Relaxed surfaces of Ti8C7N (P4332)

Miller indices refer to the conventional cell with roughly a = 8.6 Å. A slab's termination, or an adsorbate's site, needn't be the most stable one. Unless it was free, the lattice is the bulk crystal's, which may come from another functional.

A (100) slab (28 C, 4 N and 32 Ti atoms), relaxed in r2SCAN:
64
Lattice="8.6291 0 0 0 8.6291 0 0 0 21.1801" pbc="T T F"
C 3.232 1.073 7.329
C 7.554 1.073 7.317
C 1.08 3.236 7.314
C 5.392 3.241 7.331
C 3.237 5.399 7.337
C 7.549 5.399 7.33
C 5.392 7.545 7.334
Ti 1.079 1.065 7.441
Ti 5.392 1.071 7.427
Ti 3.229 3.235 7.427
Ti 7.557 3.235 7.425
Ti 1.079 5.406 7.442
N 1.08 7.55 7.365
Ti 3.222 7.552 7.447
Ti 7.564 7.551 7.443
Ti 5.393 5.4 7.467
C 1.082 1.075 9.505
Ti 3.236 1.081 9.532
C 5.389 1.078 9.506
Ti 7.55 1.081 9.527
Ti 1.077 3.235 9.524
C 3.239 3.235 9.508
Ti 5.394 3.229 9.52
C 7.547 3.24 9.501
C 1.079 5.396 9.5
Ti 3.23 5.391 9.53
N 5.393 5.394 9.493
Ti 7.556 5.391 9.528
C 7.55 7.547 9.502
Ti 1.078 7.551 9.535
C 3.236 7.551 9.507
Ti 5.394 7.558 9.529
Ti 5.399 1.076 11.65
Ti 7.551 3.237 11.645
Ti 5.393 5.396 11.648
Ti 1.073 1.076 11.652
N 3.236 1.079 11.687
C 7.551 1.082 11.68
C 1.079 3.232 11.678
Ti 3.235 3.243 11.652
C 5.393 3.236 11.673
Ti 1.079 5.396 11.654
C 3.24 5.393 11.674
C 7.547 5.39 11.675
Ti 3.235 7.544 11.66
C 5.39 7.55 11.672
Ti 7.552 7.55 11.656
C 1.082 7.554 11.679
Ti 3.236 1.086 13.714
Ti 7.55 1.092 13.738
Ti 1.065 3.237 13.737
Ti 5.407 3.237 13.733
Ti 7.55 5.38 13.739
C 1.08 1.084 13.85
C 5.392 1.084 13.844
C 3.237 3.231 13.846
N 7.549 3.236 13.816
Ti 3.237 5.386 13.753
Ti 5.4 7.549 13.753
Ti 1.072 7.55 13.755
C 3.237 7.556 13.85
C 1.075 5.387 13.864
C 5.397 5.388 13.851
C 7.549 7.551 13.866

A (100) slab with H added as an adsorbate (28 C, 1 H, 4 N and 32 Ti atoms), relaxed in r2SCAN with the first 32 atoms held:
65
Lattice="8.6291 0 0 0 8.6291 0 0 0 21.1801" pbc="T T F"
C 3.232 1.073 6.079
C 7.554 1.073 6.067
C 1.08 3.236 6.064
C 5.392 3.241 6.081
C 3.237 5.399 6.087
C 7.549 5.399 6.08
C 5.392 7.545 6.084
N 1.08 7.55 6.115
Ti 1.079 1.065 6.191
Ti 5.392 1.071 6.177
Ti 3.229 3.235 6.177
Ti 7.557 3.235 6.175
Ti 1.079 5.406 6.192
Ti 5.393 5.4 6.217
Ti 3.222 7.552 6.197
Ti 7.564 7.551 6.193
N 5.393 5.394 8.243
C 1.082 1.075 8.255
Ti 3.236 1.081 8.282
C 5.389 1.078 8.256
Ti 7.55 1.081 8.277
Ti 1.077 3.235 8.274
C 3.239 3.235 8.258
Ti 5.394 3.229 8.27
C 7.547 3.24 8.251
C 1.079 5.396 8.25
Ti 3.23 5.391 8.28
Ti 7.556 5.391 8.278
C 7.55 7.547 8.252
Ti 1.078 7.551 8.285
C 3.236 7.551 8.257
Ti 5.394 7.558 8.279
Ti 1.077 1.08 10.4
N 3.236 1.081 10.434
Ti 5.395 1.08 10.397
C 7.551 1.08 10.44
C 1.083 3.233 10.425
Ti 3.235 3.243 10.396
C 5.39 3.236 10.421
Ti 7.552 3.236 10.38
Ti 1.084 5.393 10.4
C 3.241 5.393 10.422
Ti 5.388 5.392 10.396
C 7.548 5.391 10.435
Ti 3.234 7.544 10.396
Ti 7.551 7.548 10.41
C 1.081 7.555 10.442
C 5.391 7.552 10.434
Ti 3.237 1.092 12.46
Ti 7.551 1.143 12.476
Ti 1.082 3.238 12.485
Ti 5.391 3.238 12.481
Ti 7.552 5.329 12.475
Ti 3.237 5.382 12.5
Ti 1.116 7.552 12.495
Ti 5.357 7.552 12.49
C 1.088 1.095 12.602
C 5.387 1.094 12.596
C 3.239 3.233 12.594
N 7.551 3.24 12.568
C 1.082 5.381 12.617
C 5.393 5.381 12.602
C 3.24 7.557 12.604
C 7.553 7.558 12.689
H 7.48 7.463 13.8
